Relaxed crystal structures

Ni3Pt (Pm-3m), relaxed in PBE:
{"group": "Pm-3m", "cell": {"a": 3.656}, "sites": [["Pt", "1a", 0, 0, 0], ["Ni", "3c", 0, 0.5, 0.5]]}

Ni3Pt (I4/mmm), relaxed in PBE:
{"group": "I4/mmm", "cell": {"a": 3.659, "c": 7.287}, "sites": [["Pt", "2a", 0, 0, 0], ["Ni", "2b", 0, 0, 0.5], ["Ni", "4d", 0, 0.5, 0.25]]}
